Relaxed surfaces of Zn8TeSe7 (F-43m)

Miller indices refer to the conventional cell with roughly a = 11.6 Å. A slab's termination, or an adsorbate's site, needn't be the most stable one. Unless it was free, the lattice is the bulk crystal's, which may come from another functional.

A (110) slab (14 Se, 2 Te and 16 Zn atoms), relaxed in RPBE with the first 16 atoms held:
32
Lattice="8.2993 0 0 0 11.737 0 0 0 20.5614" pbc="T T F"
Te 0 0 9.282
Zn 2.152 1.522 9.282
Zn 6.148 1.522 9.282
Se 0 5.869 9.282
Se 4.15 5.872 9.282
Zn 2.069 7.332 9.282
Zn 6.23 7.332 9.282
Se 4.15 11.734 9.282
Zn 4.15 4.347 11.28
Se 2.072 2.934 11.359
Se 6.227 2.934 11.359
Zn 0 4.406 11.351
Se 2.077 8.803 11.354
Se 6.222 8.803 11.354
Zn 0 10.216 11.433
Zn 4.15 10.274 11.362
Se 2.09 2.836 7.135
Se 6.21 2.836 7.135
Se 2.113 8.596 7.116
Se 6.186 8.596 7.116
Zn 0 9.695 7.629
Zn 0 3.956 7.728
Zn 4.15 4.001 7.694
Zn 4.15 9.811 7.727
Zn 2.067 1.005 12.898
Zn 6.233 1.005 12.898
Zn 2.035 6.92 12.929
Zn 6.264 6.92 12.929
Se 0 5.724 13.478
Se 0 11.606 13.537
Se 4.15 11.604 13.481
Te 4.15 5.635 13.706

A (110) slab (14 Se, 2 Te and 16 Zn atoms), relaxed in RPBE with the first 16 atoms held:
32
Lattice="8.2993 0 0 0 11.737 0 0 0 20.5614" pbc="T T F"
Se 2.09 2.836 5.885
Se 6.21 2.836 5.885
Se 2.113 8.596 5.866
Se 6.186 8.596 5.866
Zn 4.15 4.001 6.444
Zn 0 9.695 6.379
Zn 0 3.956 6.478
Zn 4.15 9.811 6.477
Te 0 0 8.032
Zn 2.152 1.522 8.032
Zn 6.148 1.522 8.032
Se 0 5.869 8.032
Se 4.15 5.872 8.032
Zn 2.069 7.332 8.032
Zn 6.23 7.332 8.032
Se 4.15 11.734 8.032
Se 2.082 2.975 10.094
Se 6.218 2.975 10.094
Se 2.082 8.812 10.102
Se 6.218 8.812 10.102
Zn 0 4.461 10.173
Zn 4.15 4.461 10.206
Zn 4.15 10.319 10.194
Zn 0 10.261 10.302
Zn 2.066 1.078 11.653
Zn 6.233 1.078 11.653
Zn 2.03 6.98 11.716
Zn 6.269 6.98 11.716
Se 0 5.773 12.282
Se 0 11.683 12.344
Se 4.15 11.672 12.27
Te 4.15 5.727 12.575

A (110) slab with H added as an adsorbate (1 H, 14 Se, 2 Te and 16 Zn atoms), relaxed in RPBE with the first 16 atoms held:
33
Lattice="8.2993 0 0 0 11.737 0 0 0 20.5614" pbc="T T F"
Te 4.15 5.635 5.605
Se 0 5.724 5.834
Se 0 11.606 5.774
Se 4.15 11.604 5.831
Zn 2.067 1.005 6.413
Zn 6.233 1.005 6.413
Zn 2.035 6.92 6.382
Zn 6.264 6.92 6.382
Zn 0 10.216 7.878
Zn 4.15 10.274 7.949
Se 2.072 2.934 7.952
Se 6.227 2.934 7.952
Zn 4.15 4.347 8.032
Zn 0 4.406 7.961
Se 2.077 8.803 7.957
Se 6.222 8.803 7.957
Se 4.161 0.059 10.003
Se 4.172 5.887 10.015
Se 8.288 5.895 10.032
Zn 2.084 7.279 9.976
Zn 2.084 1.592 10.137
Zn 6.21 1.592 10.112
Zn 6.244 7.425 10.117
Te 8.297 11.662 10.172
Zn 4.366 9.934 11.524
Zn 0.002 4.014 11.618
Zn 4.158 4.039 11.621
Se 2.087 8.917 11.993
Se 6.219 2.897 12.244
Se 2.091 2.911 12.255
Zn 8.014 10.05 12.338
Se 6.084 8.537 12.367
H 2.419 7.95 13.069

A (110) slab with H added as an adsorbate (1 H, 14 Se, 2 Te and 16 Zn atoms), relaxed in RPBE with the first 16 atoms held:
33
Lattice="8.2993 0 0 0 11.737 0 0 0 20.5614" pbc="T T F"
Te 4.15 5.635 5.605
Se 0 5.724 5.834
Se 0 11.606 5.774
Se 4.15 11.604 5.831
Zn 2.067 1.005 6.413
Zn 6.233 1.005 6.413
Zn 2.035 6.92 6.382
Zn 6.264 6.92 6.382
Zn 0 10.216 7.878
Zn 4.15 10.274 7.949
Se 2.072 2.934 7.952
Se 6.227 2.934 7.952
Zn 4.15 4.347 8.032
Zn 0 4.406 7.961
Se 2.077 8.803 7.957
Se 6.222 8.803 7.957
Zn 2.181 1.479 10.011
Se 4.156 5.938 9.971
Zn 6.152 1.626 10.148
Se 8.292 5.861 10.055
Zn 2.021 7.394 10.103
Zn 6.274 7.398 10.079
Se 4.183 11.713 10.06
Te 8.287 11.732 10.13
Zn 4.328 4.131 11.548
Zn 4.153 9.809 11.627
Zn 0.001 9.691 11.775
Se 2.068 3.163 12.008
Zn 7.99 4.381 12.073
Se 2.119 8.598 12.282
Se 6.185 8.588 12.272
Se 6.117 2.826 12.364
H 2.33 2.23 13.135

A (110) slab with H added as an adsorbate (1 H, 14 Se, 2 Te and 16 Zn atoms), relaxed in RPBE with the first 16 atoms held:
33
Lattice="8.2993 0 0 0 11.737 0 0 0 20.5614" pbc="T T F"
Se 2.09 2.836 5.885
Se 6.21 2.836 5.885
Se 2.113 8.596 5.866
Se 6.186 8.596 5.866
Zn 4.15 4.001 6.444
Zn 0 9.695 6.379
Zn 0 3.956 6.478
Zn 4.15 9.811 6.477
Te 0 0 8.032
Zn 2.152 1.522 8.032
Zn 6.148 1.522 8.032
Se 0 5.869 8.032
Se 4.15 5.872 8.032
Zn 2.069 7.332 8.032
Zn 6.23 7.332 8.032
Se 4.15 11.734 8.032
Zn 0.002 3.759 9.398
Se 2.087 8.827 10.109
Se 6.223 8.827 10.108
Se 2.178 2.912 10.187
Se 6.126 2.912 10.187
Zn 4.153 4.535 10.194
Zn 4.155 10.355 10.19
Zn 0.006 10.29 10.298
Zn 2.094 1.001 11.744
Zn 6.224 0.997 11.738
Zn 2.141 7.333 12.02
Zn 6.163 7.334 12.02
Se 0.01 11.624 12.401
Se 4.159 11.566 12.358
Te 4.153 5.78 12.622
Se 0.003 7.295 13.366
H 0.003 5.85 13.697

A (110) slab with H added as an adsorbate (1 H, 14 Se, 2 Te and 16 Zn atoms), relaxed in RPBE with the first 16 atoms held:
33
Lattice="8.2993 0 0 0 11.737 0 0 0 20.5614" pbc="T T F"
Se 2.09 2.836 5.885
Se 6.21 2.836 5.885
Se 2.113 8.596 5.866
Se 6.186 8.596 5.866
Zn 4.15 4.001 6.444
Zn 0 9.695 6.379
Zn 0 3.956 6.478
Zn 4.15 9.811 6.477
Te 0 0 8.032
Zn 2.152 1.522 8.032
Zn 6.148 1.522 8.032
Se 0 5.869 8.032
Se 4.15 5.872 8.032
Zn 2.069 7.332 8.032
Zn 6.23 7.332 8.032
Se 4.15 11.734 8.032
Zn 0 4.282 10.013
Se 2.114 2.939 10.14
Se 6.185 2.94 10.14
Se 2.094 8.841 10.112
Se 6.204 8.84 10.115
Zn 4.15 4.467 10.184
Zn 4.15 10.381 10.186
Zn 8.298 10.301 10.328
Zn 2.074 1.043 11.714
Zn 6.226 1.045 11.715
Zn 2.261 7.198 11.872
Zn 6.03 7.215 11.893
Se 8.294 6.041 11.998
Se 4.15 11.636 12.333
Se 0 11.666 12.405
Te 4.146 5.659 12.685
H 0.002 5.204 13.225

A (110) slab with H added as an adsorbate (1 H, 14 Se, 2 Te and 16 Zn atoms), relaxed in RPBE with the first 16 atoms held:
33
Lattice="8.2993 0 0 0 11.737 0 0 0 20.5614" pbc="T T F"
Se 2.09 2.836 5.885
Se 6.21 2.836 5.885
Se 2.113 8.596 5.866
Se 6.186 8.596 5.866
Zn 4.15 4.001 6.444
Zn 0 9.695 6.379
Zn 0 3.956 6.478
Zn 4.15 9.811 6.477
Te 0 0 8.032
Zn 2.152 1.522 8.032
Zn 6.148 1.522 8.032
Se 0 5.869 8.032
Se 4.15 5.872 8.032
Zn 2.069 7.332 8.032
Zn 6.23 7.332 8.032
Se 4.15 11.734 8.032
Zn 4.15 3.821 9.454
Se 2.086 8.798 10.116
Se 6.214 8.799 10.116
Se 1.994 2.936 10.196
Se 6.305 2.936 10.196
Zn 0 4.559 10.216
Zn 4.15 10.33 10.177
Zn 0.001 10.262 10.293
Zn 2.055 1.007 11.73
Zn 6.246 1.008 11.73
Zn 1.934 7.247 11.989
Zn 6.363 7.246 11.988
Se 4.151 11.61 12.311
Se 8.298 5.833 12.399
Se 0.001 11.583 12.406
Te 4.148 6.999 13.561
H 4.15 8.675 13.697

A (110) slab (14 Se, 2 Te and 16 Zn atoms), relaxed in RPBE with the first 16 atoms held:
32
Lattice="8.2993 0 0 0 11.737 0 0 0 20.5614" pbc="T T F"
Te 4.15 5.635 5.605
Se 0 5.724 5.834
Se 0 11.606 5.774
Se 4.15 11.604 5.831
Zn 2.067 1.005 6.413
Zn 6.233 1.005 6.413
Zn 2.035 6.92 6.382
Zn 6.264 6.92 6.382
Zn 0 10.216 7.878
Zn 4.15 10.274 7.949
Se 2.072 2.934 7.952
Se 6.227 2.934 7.952
Zn 4.15 4.347 8.032
Zn 0 4.406 7.961
Se 2.077 8.803 7.957
Se 6.222 8.803 7.957
Se 4.15 0.014 10.04
Se 4.149 5.916 9.994
Se 8.297 5.898 10.011
Zn 2.145 1.586 10.141
Zn 6.157 1.583 10.134
Zn 2.062 7.389 10.107
Zn 6.234 7.392 10.108
Te 0.002 11.723 10.1
Zn 8.297 4.032 11.609
Zn 4.149 4.096 11.627
Zn 4.139 9.856 11.605
Zn 8.29 9.7 11.766
Se 2.094 2.929 12.238
Se 6.202 2.923 12.234
Se 2.118 8.616 12.268
Se 6.162 8.62 12.269
